Relaxed structures: P63/mmc Re(0001) on R-3m RbLaO2(0001)

7 cells of Re(0001) on 4 of RbLaO2(0001), with [1-540] along [1-210]; the film is strained by +2.3% and +2.3% in the plane and −1.4% along its normal. The learned potential PET-MAD placed the film on the substrate, for up to three pairs of terminations. DFT then relaxed up to 6 Å on each side of the interface, with the rest of the substrate held and the rest of the film rigid, and the same atoms of each slab alone.

The interface (La12O24Rb12Re42), relaxed in r2SCAN+rVV10:
90
Lattice="-7.4447 0 0 3.7224 -6.4473 0 0 0 48" pbc="T T F"
Rb -2.057 -3.338 7.407
Rb -3.918 -0.114 7.407
O -0.117 -4.365 9.176
O -1.978 -1.141 9.176
O -3.67 -4.267 9.368
O -5.531 -1.044 9.368
La 1.859 -5.37 10.301
La -0.002 -2.147 10.301
La -1.881 -5.38 10.535
La -3.742 -2.157 10.535
O 1.795 -3.263 11.594
O -0.067 -0.04 11.594
O 0.04 -6.423 11.677
O -1.821 -3.199 11.677
Rb -3.722 -4.298 13.648
Rb 0 -4.298 13.648
Rb -5.583 -1.075 13.648
Rb -1.861 -1.075 13.648
O -1.861 -5.373 15.701
O 1.861 -5.373 15.701
O -3.722 -2.149 15.701
O 0 -2.149 15.701
La -1.861 -3.224 16.893
La 1.861 -3.224 16.893
La -3.722 0 16.893
La 0 0 16.893
O -3.722 -4.298 18.084
O 0 -4.298 18.084
O -5.583 -1.075 18.084
O -1.861 -1.075 18.084
Rb -1.861 -5.373 20.138
Rb 1.861 -5.373 20.138
Rb -3.722 -2.149 20.138
Rb 0 -2.149 20.138
O -1.911 -3.253 22.107
O -3.771 -0.028 22.103
O -3.661 -6.41 22.201
O -5.52 -3.189 22.201
La 0.008 -4.295 23.249
La -1.854 -1.071 23.248
La -3.731 -4.304 23.507
La -5.591 -1.08 23.496
O 1.784 -5.419 24.394
O -0.069 -2.19 24.385
O -1.747 -5.306 24.565
O -3.608 -2.085 24.564
Rb 0.155 -6.362 26.407
Rb -1.666 -3.116 26.404
Re 2.571 -5.626 29.865
Re -2.222 -4.708 29.873
Re 0.442 -3.784 29.869
Re -4.347 -2.866 29.865
Re -1.689 -1.939 29.877
Re -6.476 -1.024 29.864
Re -3.817 -0.1 29.879
Re -3.283 -5.934 31.916
Re -0.624 -5.009 31.92
Re 2.035 -4.09 31.916
Re -2.755 -3.17 31.918
Re -0.09 -2.248 31.918
Re -4.881 -1.329 31.917
Re -2.216 -0.404 31.919
Re 2.565 -5.622 34.212
Re -2.22 -4.702 34.212
Re 0.438 -3.78 34.211
Re -4.347 -2.86 34.213
Re -1.689 -1.938 34.211
Re -6.474 -1.018 34.212
Re -3.816 -0.096 34.211
Re -3.284 -5.922 36.329
Re -0.625 -5.001 36.329
Re 2.034 -4.08 36.329
Re -2.752 -3.159 36.329
Re -0.093 -2.238 36.329
Re -4.879 -1.317 36.329
Re -2.22 -0.396 36.329
Re 2.566 -5.616 38.571
Re -2.219 -4.695 38.571
Re 0.439 -3.774 38.571
Re -4.347 -2.853 38.571
Re -1.688 -1.932 38.571
Re -6.474 -1.011 38.571
Re -3.815 -0.09 38.571
Re -3.288 -5.922 40.632
Re -0.629 -5.002 40.632
Re 2.03 -4.08 40.632
Re -2.756 -3.159 40.632
Re -0.097 -2.238 40.632
Re -4.883 -1.317 40.632
Re -2.224 -0.396 40.632

The strained slab of P63/mmc Re(0001) alone (Re42), relaxed in r2SCAN+rVV10:
42
Lattice="-7.4447 0 0 3.7224 -6.4473 0 0 0 24" pbc="T T F"
Re 2.568 -5.633 6.619
Re -2.218 -4.712 6.619
Re 0.441 -3.791 6.619
Re -4.345 -2.87 6.619
Re -1.686 -1.949 6.619
Re -6.472 -1.028 6.619
Re -3.813 -0.107 6.619
Re -3.28 -5.938 8.67
Re -0.621 -5.017 8.67
Re 2.038 -4.096 8.67
Re -2.748 -3.175 8.67
Re -0.089 -2.254 8.67
Re -4.875 -1.333 8.67
Re -2.216 -0.412 8.67
Re 2.567 -5.632 10.956
Re -2.219 -4.711 10.956
Re 0.44 -3.79 10.956
Re -4.346 -2.869 10.956
Re -1.687 -1.948 10.956
Re -6.473 -1.027 10.956
Re -3.814 -0.106 10.956
Re -3.281 -5.931 13.079
Re -0.623 -5.01 13.079
Re 2.036 -4.089 13.079
Re -2.75 -3.168 13.079
Re -0.091 -2.247 13.079
Re -4.877 -1.326 13.079
Re -2.218 -0.405 13.079
Re 2.569 -5.625 15.322
Re -2.217 -4.704 15.322
Re 0.442 -3.783 15.322
Re -4.344 -2.862 15.322
Re -1.685 -1.941 15.322
Re -6.471 -1.02 15.322
Re -3.812 -0.099 15.322
Re -3.285 -5.931 17.382
Re -0.626 -5.011 17.382
Re 2.033 -4.089 17.382
Re -2.753 -3.168 17.382
Re -0.095 -2.247 17.382
Re -4.88 -1.326 17.382
Re -2.222 -0.405 17.382
